Relaxed point defects in MgAl2Te2Se2 (R-3m)

Each is one defect in a periodic cell, named by the atoms that it adds and removes. Nearby atoms may have rearranged, and its site needn't be the most stable one. Unless it was free, the lattice is the bulk crystal's, which may come from another functional.

Al in place of one Se atom (Al15Mg7Se13Te14, charge +3), relaxed in r2SCAN+rVV10:
49
Lattice="-10.2202 3.5404 0 -2.044 10.6211 0 -2.044 -1.1801 -13.4179" pbc="T T T"
Mg -4.025 2.471 -13.362
Mg -8.29 2.413 -13.325
Mg -10.095 5.99 -13.316
Mg -6.15 5.6 -13.227
Mg -8.58 9.422 -13.08
Mg -13.937 12.88 -13.058
Se -4.074 -0.155 -12.324
Se -4.151 6.973 -12.1
Se -12.197 7.065 -12.087
Se -8.051 7.085 -12.057
Se -6.142 3.309 -12.009
Se -10.444 10.727 -11.982
Se -10.144 3.701 -11.934
Al -6.116 10.519 -9.889
Al -4.086 6.997 -9.772
Al -12.222 7.054 -9.767
Al -6.137 3.459 -9.689
Al -8.146 7.024 -9.723
Al -10.266 10.613 -9.669
Al -10.184 3.539 -9.615
Te -4.042 2.233 -8.639
Te -8.149 9.421 -8.599
Te -4.12 9.376 -8.601
Te -6.116 5.832 -8.512
Te -10.209 5.917 -8.471
Te -12.299 9.385 -8.495
Te -8.169 2.321 -8.414
Te -10.213 3.567 -5.009
Te -2.07 3.631 -5.004
Te -6.136 10.643 -5.032
Te -6.167 3.645 -4.932
Te -8.118 7.161 -4.943
Te -10.218 10.673 -4.901
Te -4.093 7.273 -4.714
Al -4.128 2.382 -3.891
Al -10.206 5.955 -3.904
Al -8.2 2.425 -3.703
Al -2.045 5.946 -3.683
Al -8.159 9.512 -3.713
Al -6.137 5.964 -3.639
Al -4.096 9.688 -3.574
Al -2.03 0.794 -1.589
Se -3.996 2.212 -1.519
Se -10.309 5.778 -1.529
Se -2.091 5.89 -1.371
Se -8.148 9.412 -1.388
Se -10.221 12.959 -1.375
Se -6.155 5.878 -1.323
Mg -10.26 10.566 -0.074

Al in place of one Se atom (Al15Mg7Se13Te14, charge -1), loosely relaxed in r2SCAN+rVV10:
49
Lattice="-10.2202 3.5404 0 -2.044 10.6211 0 -2.044 -1.1801 -13.4179" pbc="T T T"
Mg -4.036 2.374 -13.401
Mg -12.252 2.54 -13.285
Mg -6.082 5.752 -13.288
Mg -8.202 9.602 -13.126
Se -12.23 7.175 -12.071
Se -8.072 7.158 -12.107
Se -4.12 7.154 -12.111
Se -6.122 3.464 -11.999
Se -10.168 3.664 -12.031
Se -10.303 10.705 -12.012
Se -4.075 0.075 -11.882
Al -8.178 7.143 -9.787
Al -4.13 7.142 -9.801
Al -12.271 7.165 -9.773
Al -10.211 3.602 -9.734
Al -6.13 3.574 -9.696
Al -10.253 10.701 -9.711
Al -4.099 0.101 -9.59
Te -8.186 2.419 -8.456
Te -10.227 5.976 -8.541
Te -6.166 5.964 -8.532
Te -12.315 9.516 -8.527
Te -8.237 9.464 -8.501
Te -4.069 9.467 -8.497
Te -4.07 2.483 -8.425
Te -6.331 10.555 -5.257
Te -10.229 3.409 -4.963
Te -2.013 3.566 -5.013
Te -4.184 6.89 -5.037
Te -6.042 3.398 -4.762
Te -8.3 6.929 -4.754
Te -10.272 10.571 -4.849
Al -4.356 9.303 -3.913
Al -8.152 2.356 -3.697
Al -6.205 5.761 -3.713
Al -2.139 5.87 -3.717
Al -8.176 9.343 -3.742
Al -3.326 1.758 -3.547
Al -10.694 5.559 -3.504
Al -3.978 10.759 -1.897
Se -2.071 5.948 -1.39
Se -6.044 5.95 -1.367
Se -8.021 9.598 -1.415
Se -10.295 13.045 -1.358
Se -4.021 2.292 -1.332
Se -10.108 6.125 -1.303
Mg -6.188 3.585 -0.058
Mg -8.058 7.246 -0.098
Mg -10.202 10.664 -0.121

Al in place of one Se atom (Al15Mg7Se13Te14, charge -3), relaxed in r2SCAN+rVV10:
49
Lattice="-10.2202 3.5404 0 -2.044 10.6211 0 -2.044 -1.1801 -13.4179" pbc="T T T"
Se -12.234 7.27 -12.051
Se -8.12 7.325 -12.1
Se -4.089 7.279 -12.104
Se -10.3 10.814 -12.059
Se -4.084 0.171 -11.997
Se -6.138 3.725 -12.025
Se -10.171 3.76 -12.024
Al -12.254 7.19 -9.763
Al -8.185 7.186 -9.803
Al -4.097 7.168 -9.808
Al -10.226 10.726 -9.772
Al -4.096 0.144 -9.713
Al -10.19 3.645 -9.73
Al -6.119 3.661 -9.738
Te -8.157 2.443 -8.496
Te -4.075 2.503 -8.464
Te -10.217 6.012 -8.501
Te -6.152 6.028 -8.525
Te -12.271 9.546 -8.525
Te -8.203 9.531 -8.524
Te -4.085 9.521 -8.537
Te -10.141 3.387 -5.122
Te -6.245 10.482 -5.118
Te -4.063 6.701 -5.036
Te -6.09 3.389 -4.871
Te -8.248 6.917 -4.86
Te -10.271 10.442 -4.848
Te -2.019 3.095 -4.596
Al -4.09 9.165 -4.003
Al -8.139 2.287 -3.795
Al -6.227 5.743 -3.784
Al -8.16 9.238 -3.77
Al -2.07 5.549 -3.676
Al -3.395 1.169 -2.907
Al -10.933 4.76 -2.93
Al -4.091 9.979 -1.666
Se -6.094 6.11 -1.431
Se -2.073 6.059 -1.382
Se -8.183 9.646 -1.44
Se -10.211 13.127 -1.444
Se -4.168 2.748 -1.324
Se -10.093 6.253 -1.308
Mg -6.196 3.775 -0.073
Mg -8.062 7.343 -0.08
Mg -4.081 7.275 -0.067
Mg -10.245 10.788 -0.137
Mg -2.029 3.69 -0.016
Mg -10.161 3.845 -0.037
Mg -6.19 10.975 -0.04

Al in place of one Se atom (Al15Mg7Se13Te14, charge +2, atomic moments summing to 0.3 μB), relaxed in r2SCAN+rVV10:
49
Lattice="-10.2202 3.5404 0 -2.044 10.6211 0 -2.044 -1.1801 -13.4179" pbc="T T T"
Mg -4.045 2.377 -13.367
Mg -8.296 2.351 -13.341
Mg -10.126 5.93 -13.332
Mg -6.129 5.606 -13.219
Mg -8.386 9.397 -13.089
Mg -14.124 12.877 -13.071
Se -4.077 -0.091 -12.101
Se -12.219 7.04 -12.096
Se -4.127 6.955 -12.073
Se -6.147 3.308 -12.009
Se -10.193 3.617 -11.97
Se -8.069 7.033 -12.049
Se -10.357 10.649 -12.024
Al -12.237 7.081 -9.775
Al -6.126 3.491 -9.693
Al -4.095 7.043 -9.748
Al -8.142 7.067 -9.72
Al -10.245 10.625 -9.706
Al -6.12 10.624 -9.738
Al -10.198 3.548 -9.648
Te -8.168 2.333 -8.457
Te -4.046 2.356 -8.522
Te -10.212 5.93 -8.505
Te -6.127 5.864 -8.504
Te -12.282 9.422 -8.514
Te -8.183 9.436 -8.547
Te -4.094 9.402 -8.536
Te -10.123 3.608 -5.134
Te -6.237 10.691 -5.15
Te -2.068 3.65 -4.985
Te -6.145 3.656 -4.885
Te -8.133 7.162 -4.909
Te -10.228 10.679 -4.87
Te -4.098 7.283 -4.757
Al -4.093 2.362 -3.863
Al -10.234 5.93 -3.885
Al -4.098 9.798 -3.82
Al -8.207 2.443 -3.697
Al -2.07 5.975 -3.667
Al -8.153 9.517 -3.7
Al -6.128 5.992 -3.629
Al -2.021 0.573 -1.684
Se -3.949 2.152 -1.51
Se -10.357 5.725 -1.529
Se -2.081 5.865 -1.356
Se -8.098 9.412 -1.378
Se -10.287 12.967 -1.369
Se -6.135 5.858 -1.313
Mg -10.227 10.555 -0.081

Al in place of one Se atom (Al15Mg7Se13Te14, charge -2, atomic moments summing to 0.3 μB), relaxed in r2SCAN+rVV10:
49
Lattice="-10.2202 3.5404 0 -2.044 10.6211 0 -2.044 -1.1801 -13.4179" pbc="T T T"
Mg -4.079 2.482 -13.413
Mg -6.114 5.985 -13.391
Mg -12.25 2.628 -13.324
Mg -8.181 9.733 -13.327
Se -12.236 7.243 -12.068
Se -4.097 7.242 -12.098
Se -8.11 7.283 -12.102
Se -10.291 10.787 -12.052
Se -10.169 3.737 -12.023
Se -6.142 3.652 -12.018
Se -4.084 0.168 -11.921
Al -12.26 7.183 -9.774
Al -8.177 7.188 -9.795
Al -4.109 7.168 -9.795
Al -10.23 10.729 -9.761
Al -10.19 3.639 -9.728
Al -6.119 3.64 -9.724
Al -4.095 0.136 -9.638
Te -8.161 2.442 -8.486
Te -10.217 6.011 -8.524
Te -6.16 6.015 -8.528
Te -12.277 9.538 -8.539
Te -8.219 9.519 -8.504
Te -4.069 9.51 -8.514
Te -4.072 2.51 -8.441
Te -10.154 3.395 -5.122
Te -4.099 6.705 -5.093
Te -6.248 10.481 -5.13
Te -2.021 3.261 -4.754
Te -6.088 3.378 -4.819
Te -8.267 6.914 -4.806
Te -10.264 10.485 -4.844
Al -4.12 9.14 -4.057
Al -8.158 2.307 -3.754
Al -6.219 5.742 -3.764
Al -2.091 5.673 -3.697
Al -8.165 9.259 -3.748
Al -3.331 1.426 -3.159
Al -10.899 5.044 -3.176
Al -4.049 10.099 -1.779
Se -2.075 6.031 -1.385
Se -6.071 6.074 -1.415
Se -8.106 9.642 -1.427
Se -10.299 13.111 -1.409
Se -4.14 2.593 -1.29
Se -10.13 6.148 -1.267
Mg -6.214 3.723 -0.088
Mg -8.067 7.315 -0.096
Mg -10.22 10.754 -0.127

Al in place of one Te atom (Al15Mg7Se14Te13, charge +1), loosely relaxed in r2SCAN+rVV10:
49
Lattice="-10.2202 3.5404 0 -2.044 10.6211 0 -2.044 -1.1801 -13.4179" pbc="T T T"
Mg -8.034 2.367 -13.405
Mg -10.158 6.018 -13.409
Mg -4.025 2.502 -13.342
Mg -6.16 5.908 -13.345
Mg -8.17 9.413 -13.332
Mg -12.171 9.483 -13.319
Se -10.031 3.675 -12.069
Se -6.064 3.556 -11.952
Se -12.231 7.158 -11.959
Se -10.156 10.663 -11.973
Se -3.875 -0.042 -11.866
Se -8.128 7.087 -11.943
Se -4.028 7.299 -11.85
Al -3.82 9.616 -11.157
Al -10.401 10.583 -9.662
Al -6.143 3.329 -9.642
Al -10.308 3.589 -9.634
Al -8.302 6.967 -9.62
Al -12.464 7.131 -9.641
Al -4.609 7.485 -9.458
Al -5.994 9.983 -9.478
Te -4.09 2.013 -8.504
Te -12.582 9.607 -8.498
Te -8.295 2.319 -8.435
Te -6.295 5.697 -8.401
Te -10.409 5.935 -8.402
Te -8.37 9.327 -8.418
Te -8.135 7.105 -4.879
Te -4.069 7.1 -4.887
Te -10.22 10.625 -4.86
Te -6.127 10.66 -4.881
Te -6.072 3.54 -4.836
Te -10.218 3.572 -4.828
Te -2.054 3.61 -4.831
Al -8.139 2.363 -3.667
Al -10.211 5.975 -3.677
Al -4.126 9.438 -3.677
Al -4.046 2.363 -3.57
Al -6.108 5.914 -3.637
Al -2.049 5.965 -3.572
Al -8.164 9.455 -3.643
Se -10.194 6.052 -1.357
Se -4.166 9.401 -1.36
Se -3.957 2.339 -1.25
Se -6.097 5.915 -1.333
Se -2.019 6.034 -1.255
Se -8.149 9.496 -1.333
Se -10.114 12.989 -1.349
Mg -10.236 3.581 -0.7

Al in place of one Te atom (Al15Mg7Se14Te13, charge -1), relaxed in r2SCAN+rVV10:
49
Lattice="-10.2202 3.5404 0 -2.044 10.6211 0 -2.044 -1.1801 -13.4179" pbc="T T T"
Mg -4.089 2.348 -13.404
Mg -8.191 2.373 -13.402
Mg -10.211 5.891 -13.395
Mg -6.119 5.913 -13.387
Mg -12.278 9.442 -13.392
Mg -8.179 9.455 -13.393
Mg -4.089 9.445 -13.317
Se -4.136 0.036 -12.058
Se -6.13 3.545 -12.062
Se -12.252 7.064 -12.056
Se -8.166 7.101 -12.052
Se -10.241 10.626 -12.059
Se -10.174 3.567 -12.049
Se -4.086 7.035 -12.034
Al -6.12 3.533 -9.751
Al -10.169 3.535 -9.685
Al -12.205 7.022 -9.743
Al -4.087 7.036 -9.668
Al -8.138 7.136 -9.738
Al -10.264 10.604 -9.746
Al -6.14 10.655 -9.698
Al -4.083 9.437 -9.053
Te -8.107 2.317 -8.518
Te -4.084 2.418 -8.522
Te -10.14 5.917 -8.515
Te -6.179 5.855 -8.513
Te -12.251 9.356 -8.519
Te -8.225 9.476 -8.525
Te -10.242 3.542 -4.926
Te -2.052 3.543 -4.914
Te -6.147 3.554 -4.908
Te -8.183 7.089 -4.906
Te -4.085 7.1 -4.921
Te -10.224 10.633 -4.902
Te -6.126 10.622 -4.919
Al -8.198 2.37 -3.661
Al -4.107 2.366 -3.677
Al -10.236 5.899 -3.666
Al -6.138 5.913 -3.672
Al -2.053 5.901 -3.671
Al -8.184 9.445 -3.665
Al -4.097 9.444 -3.648
Se -4.106 2.364 -1.384
Se -10.217 5.888 -1.373
Se -6.122 5.916 -1.378
Se -2.049 5.891 -1.376
Se -8.181 9.443 -1.37
Se -4.085 9.452 -1.356
Se -10.241 12.987 -1.368

Al in place of one Te atom (Al15Mg7Se14Te13, charge -3), relaxed in r2SCAN+rVV10:
49
Lattice="-10.2202 3.5404 0 -2.044 10.6211 0 -2.044 -1.1801 -13.4179" pbc="T T T"
Mg -4.084 2.325 -13.354
Mg -8.213 2.364 -13.355
Mg -10.236 5.874 -13.354
Mg -6.117 5.918 -13.374
Mg -8.152 9.443 -13.368
Mg -12.288 9.459 -13.36
Mg -4.09 9.439 -13.347
Se -4.079 -0.014 -12.056
Se -10.231 3.534 -12.053
Se -6.131 3.537 -12.09
Se -12.263 7.085 -12.066
Se -8.181 7.078 -12.079
Se -4.094 7.089 -12.067
Se -10.219 10.615 -12.075
Al -10.657 3.249 -9.691
Al -6.107 3.538 -9.749
Al -12.224 7.072 -9.718
Al -8.166 7.077 -9.73
Al -4.055 7.604 -9.705
Al -5.649 10.363 -9.694
Al -10.2 10.611 -9.727
Te -4.072 2.315 -8.626
Te -8.186 2.373 -8.622
Te -10.189 5.817 -8.618
Te -6.087 5.917 -8.634
Te -12.3 9.454 -8.622
Te -8.125 9.46 -8.625
Al -4.066 9.418 -7.961
Te -10.212 3.571 -4.959
Te -4.1 7.087 -4.965
Te -6.162 10.65 -4.953
Te -6.137 3.562 -4.948
Te -2.053 3.552 -4.932
Te -8.174 7.105 -4.926
Te -10.236 10.637 -4.933
Al -8.189 2.384 -3.692
Al -4.108 2.369 -3.679
Al -10.222 5.913 -3.682
Al -6.133 5.91 -3.672
Al -2.07 5.91 -3.682
Al -8.194 9.464 -3.669
Al -4.105 9.456 -3.732
Se -4.104 2.364 -1.385
Se -10.231 5.904 -1.394
Se -6.147 5.898 -1.38
Se -2.052 5.892 -1.389
Se -8.189 9.44 -1.378
Se -4.099 9.438 -1.438
Se -10.227 12.978 -1.405

Al in place of one Te atom (Al15Mg7Se14Te13, charge +2, atomic moments summing to 0.4 μB), relaxed in r2SCAN+rVV10:
49
Lattice="-10.2202 3.5404 0 -2.044 10.6211 0 -2.044 -1.1801 -13.4179" pbc="T T T"
Mg -8.035 2.33 -13.403
Mg -4.046 2.517 -13.378
Mg -6.212 5.86 -13.373
Mg -10.195 6.022 -13.397
Mg -8.226 9.4 -13.377
Mg -12.172 9.462 -13.358
Se -10.101 3.624 -11.965
Se -8.15 7.077 -11.951
Se -12.247 7.154 -11.965
Se -10.157 10.649 -11.971
Se -3.909 -0.014 -11.899
Se -6.085 3.548 -11.943
Se -4.034 7.265 -11.887
Al -3.913 9.568 -11.159
Al -12.395 7.154 -9.652
Al -10.299 10.611 -9.661
Al -6.118 3.413 -9.632
Al -10.195 3.639 -9.593
Al -8.255 7.002 -9.634
Al -4.398 7.362 -9.512
Al -6.024 10.244 -9.521
Te -4.059 2.137 -8.451
Te -12.446 9.594 -8.453
Te -8.235 2.334 -8.386
Te -6.219 5.799 -8.387
Te -10.355 5.965 -8.371
Te -8.252 9.356 -8.404
Te -8.148 7.087 -4.864
Te -4.103 7.067 -4.872
Te -10.241 10.617 -4.86
Te -6.141 10.655 -4.897
Te -6.092 3.537 -4.825
Te -10.232 3.557 -4.792
Te -2.065 3.596 -4.826
Al -8.143 2.344 -3.655
Al -10.226 5.972 -3.664
Al -4.159 9.415 -3.695
Al -8.178 9.451 -3.663
Al -4.061 2.353 -3.581
Al -6.138 5.893 -3.603
Al -2.066 5.949 -3.579
Se -4.24 9.353 -1.371
Se -8.183 9.474 -1.35
Se -3.97 2.327 -1.259
Se -6.167 5.87 -1.287
Se -10.21 6.025 -1.335
Se -2.043 6.033 -1.258
Se -10.136 12.98 -1.327
Mg -10.308 3.53 -0.843

Al in place of one Te atom (Al15Mg7Se14Te13, charge -2, atomic moments summing to 0.4 μB), loosely relaxed in r2SCAN+rVV10:
49
Lattice="-10.2202 3.5404 0 -2.044 10.6211 0 -2.044 -1.1801 -13.4179" pbc="T T T"
Mg -4.073 2.349 -13.387
Mg -12.259 2.366 -13.396
Mg -8.191 2.36 -13.36
Mg -10.23 5.888 -13.373
Mg -6.122 5.915 -13.391
Mg -8.154 9.429 -13.398
Mg -12.273 9.458 -13.365
Se -4.068 -0.016 -12.097
Se -6.116 3.528 -12.083
Se -10.228 3.559 -12.05
Se -12.263 7.1 -12.058
Se -8.175 7.07 -12.072
Se -4.109 7.1 -12.058
Se -10.203 10.612 -12.068
Al -6.108 3.451 -9.757
Al -5.585 10.275 -9.81
Al -10.636 3.487 -9.706
Al -12.285 7.134 -9.723
Al -8.172 7.069 -9.74
Al -4.273 7.489 -9.72
Al -10.192 10.622 -9.734
Te -4.034 2.208 -8.631
Te -8.244 2.389 -8.619
Te -6.134 5.83 -8.592
Te -10.228 5.94 -8.558
Te -8.066 9.45 -8.628
Te -12.34 9.539 -8.619
Al -3.949 9.361 -7.963
Te -10.214 3.572 -4.924
Te -6.139 3.55 -4.93
Te -2.056 3.558 -4.927
Te -8.169 7.099 -4.922
Te -4.104 7.073 -4.938
Te -10.23 10.636 -4.922
Te -6.153 10.647 -4.938
Al -8.186 2.375 -3.673
Al -4.101 2.37 -3.673
Al -10.226 5.928 -3.683
Al -6.141 5.9 -3.662
Al -2.062 5.91 -3.674
Al -4.107 9.446 -3.719
Al -8.19 9.454 -3.67
Se -4.093 2.36 -1.38
Se -10.221 5.918 -1.393
Se -6.14 5.893 -1.367
Se -2.044 5.906 -1.379
Se -8.183 9.441 -1.375
Se -4.093 9.433 -1.428
Se -10.219 12.98 -1.38

Al in place of one Mg atom (Al33Mg15Se32Te32, charge +1), relaxed in r2SCAN+rVV10:
112
Lattice="-16.3523 0 0 -8.1761 -14.1615 0 -8.1761 4.7205 13.4179" pbc="T T T"
Mg -20.424 -14.153 0.001
Mg -16.353 -14.16 0.001
Al -8.18 -14.155 0.004
Mg -18.391 -10.612 0
Mg -14.318 -10.619 0.001
Mg -10.236 -10.606 0.005
Mg -6.128 -10.601 0.001
Mg -16.35 -7.088 0
Mg -12.266 -7.079 0.001
Mg -8.181 -7.071 0.002
Mg -4.089 -7.078 0
Mg -18.403 -3.554 0
Mg -14.298 -3.551 0.001
Mg -10.214 -3.539 0.001
Mg -6.139 -3.546 0.001
Mg -4.107 -0.003 0.002
Se -22.584 -13.033 1.32
Se -10.124 -13.036 1.318
Se -8.18 -9.451 1.341
Se -4.078 -2.355 1.34
Se -12.274 -2.35 1.34
Se -16.35 -2.244 1.318
Se -18.408 -12.971 1.362
Se -14.295 -12.977 1.364
Se -20.444 -9.451 1.364
Se -12.266 -9.454 1.364
Se -16.351 -9.44 1.364
Se -18.383 -5.892 1.362
Se -14.318 -5.89 1.363
Se -10.227 -5.899 1.36
Se -6.129 -5.905 1.359
Se -8.174 -2.353 1.359
Al -24.525 -9.432 3.643
Al -20.441 -2.364 3.642
Al -12.254 -2.361 3.642
Al -20.428 -9.436 3.663
Al -16.348 -9.439 3.662
Al -12.273 -9.44 3.663
Al -22.477 -5.9 3.658
Al -18.388 -5.909 3.661
Al -14.307 -5.908 3.662
Al -10.22 -5.9 3.659
Al -8.172 -2.353 3.658
Al -16.348 -2.331 3.652
Al -18.369 1.167 3.65
Al -14.331 1.171 3.654
Al -10.212 1.191 3.662
Al -6.135 1.19 3.662
Te -22.485 -10.628 4.869
Te -18.39 -10.616 4.905
Te -14.308 -10.619 4.908
Te -10.213 -10.632 4.865
Te -20.434 -7.079 4.904
Te -16.347 -7.082 4.905
Te -12.262 -7.081 4.902
Te -8.172 -7.082 4.891
Te -18.383 -3.53 4.868
Te -14.311 -3.528 4.868
Te -10.218 -3.534 4.892
Te -6.124 -3.536 4.892
Te -16.35 0.002 4.917
Te -12.274 0.005 4.866
Te -8.172 0.006 4.904
Te -4.072 0.003 4.865
Te -24.533 -9.443 8.516
Te -16.359 -9.439 8.501
Te -26.582 -5.902 8.527
Te -22.487 -5.903 8.528
Te -24.534 -2.354 8.528
Te -20.444 -2.357 8.518
Te -16.36 -2.357 8.515
Te -12.273 -2.359 8.515
Te -18.399 1.181 8.512
Te -14.316 1.178 8.515
Te -28.634 -9.44 8.553
Te -20.433 -9.442 8.552
Te -18.396 -5.91 8.552
Te -14.325 -5.909 8.553
Te -22.494 1.195 8.554
Te -10.221 1.193 8.551
Al -26.572 -10.627 9.757
Al -22.493 -10.629 9.758
Al -18.377 -10.606 9.767
Al -14.339 -10.602 9.769
Al -24.534 -7.084 9.76
Al -20.452 -7.076 9.778
Al -16.36 -7.108 9.769
Al -12.265 -7.074 9.777
Al -22.486 -3.538 9.761
Al -18.399 -3.531 9.759
Al -14.319 -3.53 9.758
Al -10.228 -3.537 9.76
Al -20.435 0.003 9.758
Al -16.358 0.002 9.757
Al -12.278 -0.001 9.756
Al -8.181 -0.004 9.777
Se -16.358 -7.189 12.103
Se -28.63 -7.08 12.08
Se -24.532 -7.085 12.06
Se -20.433 -7.087 12.081
Se -26.578 -3.533 12.059
Se -22.48 -3.539 12.06
Se -18.39 -3.549 12.058
Se -14.324 -3.544 12.057
Se -24.528 0.013 12.079
Se -20.442 0.017 12.057
Se -16.355 0.002 12.055
Se -12.262 0.016 12.055
Se -18.412 3.54 12.056
Se -14.297 3.535 12.058
Se -22.585 3.602 12.104
Se -10.125 3.598 12.102

Mg in place of one Al atom (Al31Mg17Se32Te32, charge -1), relaxed in r2SCAN+rVV10:
112
Lattice="-16.3523 0 0 -8.1761 -14.1615 0 -8.1761 4.7205 13.4179" pbc="T T T"
Se -12.232 -2.379 1.348
Se -22.471 -12.984 1.357
Se -18.382 -12.985 1.359
Se -14.305 -12.983 1.359
Se -10.217 -12.983 1.357
Se -20.43 -9.443 1.361
Se -16.346 -9.445 1.364
Se -12.261 -9.44 1.36
Se -8.169 -9.421 1.351
Se -18.391 -5.91 1.361
Se -14.299 -5.909 1.359
Se -10.239 -5.921 1.397
Se -6.098 -5.922 1.401
Se -16.343 -2.37 1.358
Se -4.1 -2.377 1.352
Se -8.166 -2.334 1.398
Al -24.52 -9.434 3.649
Al -20.437 -2.367 3.649
Al -12.247 -2.368 3.644
Al -20.431 -9.44 3.658
Al -16.343 -9.443 3.663
Al -12.255 -9.438 3.657
Al -22.465 -5.909 3.69
Al -18.39 -5.905 3.659
Al -14.295 -5.904 3.656
Al -10.219 -5.907 3.686
Al -16.342 -2.362 3.657
Al -8.166 -2.354 3.686
Al -18.388 1.178 3.656
Al -14.297 1.178 3.656
Al -10.207 1.176 3.656
Al -6.126 1.176 3.657
Te -22.478 -10.619 4.891
Te -18.388 -10.625 4.9
Te -14.297 -10.625 4.9
Te -10.21 -10.619 4.89
Te -20.417 -7.092 4.922
Te -16.342 -7.081 4.9
Te -12.268 -7.089 4.918
Te -8.167 -7.086 4.915
Te -18.391 -3.543 4.891
Te -14.293 -3.543 4.889
Te -10.214 -3.541 4.914
Te -6.119 -3.541 4.916
Te -16.343 -0.001 4.898
Te -12.25 -0.008 4.887
Te -8.167 0.011 4.916
Te -4.081 -0.006 4.889
Te -16.35 -2.48 8.415
Te -18.497 1.235 8.413
Te -14.208 1.233 8.418
Te -24.527 -9.457 8.525
Te -28.624 -9.428 8.517
Te -20.429 -9.427 8.518
Te -16.35 -9.444 8.515
Te -26.576 -5.909 8.526
Te -22.479 -5.908 8.525
Te -18.406 -5.921 8.519
Te -14.296 -5.922 8.519
Te -24.529 -2.36 8.525
Te -20.43 -2.357 8.525
Te -12.274 -2.36 8.525
Te -22.505 1.174 8.517
Te -10.199 1.176 8.52
Al -26.591 -10.66 9.73
Al -22.463 -10.66 9.732
Al -14.304 -10.628 9.749
Al -18.356 -3.543 9.73
Al -14.347 -3.545 9.732
Al -20.421 0.032 9.731
Mg -16.354 -0.003 9.699
Al -12.283 0.029 9.732
Al -18.397 -10.625 9.751
Al -24.527 -7.097 9.754
Al -20.432 -7.089 9.764
Al -16.351 -7.081 9.75
Al -12.271 -7.09 9.764
Al -22.475 -3.539 9.753
Al -10.229 -3.54 9.755
Al -8.175 0.002 9.765
Se -18.388 -3.54 12.038
Se -14.306 -3.54 12.04
Se -20.428 0 12.039
Se -12.262 -0.004 12.04
Se -18.388 3.53 12.039
Se -14.303 3.53 12.04
Se -28.611 -7.086 12.066
Se -24.522 -7.084 12.057
Se -20.435 -7.084 12.066
Se -16.348 -7.089 12.054
Se -26.567 -3.545 12.057
Se -22.48 -3.543 12.056
Se -24.522 -0.003 12.066
Se -16.339 -0.007 12.131
Se -22.48 3.539 12.053
Se -10.209 3.538 12.054
Mg -26.567 -5.906 13.414
Mg -22.478 -5.903 13.413
Mg -18.387 -5.889 13.406
Mg -14.306 -5.892 13.406
Mg -24.523 -2.363 13.414
Mg -20.424 -2.357 13.398
Mg -12.268 -2.36 13.402
Mg -16.345 -2.307 13.4
Mg -18.329 1.142 13.394
Mg -14.35 1.144 13.401
Mg -22.46 1.173 13.406
Mg -10.227 1.172 13.407
Mg -24.52 4.716 13.416
Mg -20.42 4.703 13.406
Mg -16.344 4.705 13.399
Mg -12.268 4.706 13.406
